Relaxed crystal structures

Ba2ScTaO6 (Fm-3m), relaxed in PBEsol:
{"group": "Fm-3m", "cell": {"a": 8.191}, "sites": [["Ba", "8c", 0.25, 0.25, 0.25], ["Sc", "4a", 0, 0, 0], ["Ta", "4b", 0.5, 0.5, 0.5], ["O", "24e", 0.2566, 0, 0]]}

BaLaMgTaO6 (I-4), relaxed in r2SCAN:
{"group": "I-4", "cell": {"a": 5.667, "c": 8.167}, "sites": [["Mg", "2a", 0, 0, 0], ["Ta", "2b", 0, 0, 0.5], ["Ba", "2c", 0, 0.5, 0.25], ["La", "2d", 0, 0.5, 0.75], ["O", "4e", 0, 0, 0.2562], ["O", "8g", 0.2087, 0.3052, -0.0185]]}

BaLaMgTaO6 (I-4), relaxed in HSE06:
{"group": "I-4", "cell": {"a": 5.659, "c": 8.155}, "sites": [["Mg", "2a", 0, 0, 0], ["Ta", "2b", 0, 0, 0.5], ["Ba", "2c", 0, 0.5, 0.25], ["La", "2d", 0, 0.5, 0.75], ["O", "4e", 0, 0, 0.2565], ["O", "8g", 0.2075, 0.3078, -0.0189]]}

BaLaAlHfO6 (F-43m), relaxed in r2SCAN:
{"group": "F-43m", "cell": {"a": 7.966}, "sites": [["Ba", "4a", 0, 0, 0], ["La", "4b", 0.5, 0.5, 0.5], ["Al", "4c", 0.25, 0.25, 0.25], ["Hf", "4d", 0.75, 0.75, 0.75], ["O", "24g", 0.4908, 0.25, 0.25]]}

Ba2InTaO6 (Fm-3m), relaxed in r2SCAN:
{"group": "Fm-3m", "cell": {"a": 8.305}, "sites": [["Ba", "8c", 0.25, 0.25, 0.25], ["In", "4a", 0, 0, 0], ["Ta", "4b", 0.5, 0.5, 0.5], ["O", "24e", 0.2604, 0, 0]]}

BaSrInTaO6 (I-4), relaxed in r2SCAN:
{"group": "I-4", "cell": {"a": 5.788, "c": 8.295}, "sites": [["In", "2a", 0, 0, 0], ["Ta", "2b", 0, 0, 0.5], ["Ba", "2c", 0, 0.5, 0.25], ["Sr", "2d", 0, 0.5, 0.75], ["O", "4e", 0, 0, 0.2602], ["O", "8g", 0.2222, 0.2986, -0.0092]]}

BaSrGaTaO6 (F-43m), relaxed in r2SCAN:
{"group": "F-43m", "cell": {"a": 7.98}, "sites": [["Ba", "4a", 0, 0, 0], ["Sr", "4b", 0.5, 0.5, 0.5], ["Ga", "4c", 0.25, 0.25, 0.25], ["Ta", "4d", 0.75, 0.75, 0.75], ["O", "24g", 0.5008, 0.25, 0.25]]}

BaAcMgTaO6 (I-4), relaxed in r2SCAN:
{"group": "I-4", "cell": {"a": 5.723, "c": 8.179}, "sites": [["Mg", "2a", 0, 0, 0], ["Ta", "2b", 0, 0, 0.5], ["Ba", "2c", 0, 0.5, 0.25], ["Ac", "2d", 0, 0.5, 0.75], ["O", "4e", 0, 0, 0.2564], ["O", "8g", 0.2235, 0.2895, -0.0103]]}

BaLaGaHfO6 (I-4), relaxed in r2SCAN:
{"group": "I-4", "cell": {"a": 5.671, "c": 8.143}, "sites": [["Hf", "2a", 0, 0, 0], ["Ga", "2b", 0, 0, 0.5], ["Ba", "2c", 0, 0.5, 0.25], ["La", "2d", 0, 0.5, 0.75], ["O", "4e", 0, 0, 0.2543], ["O", "8g", 0.209, 0.2997, -0.0176]]}
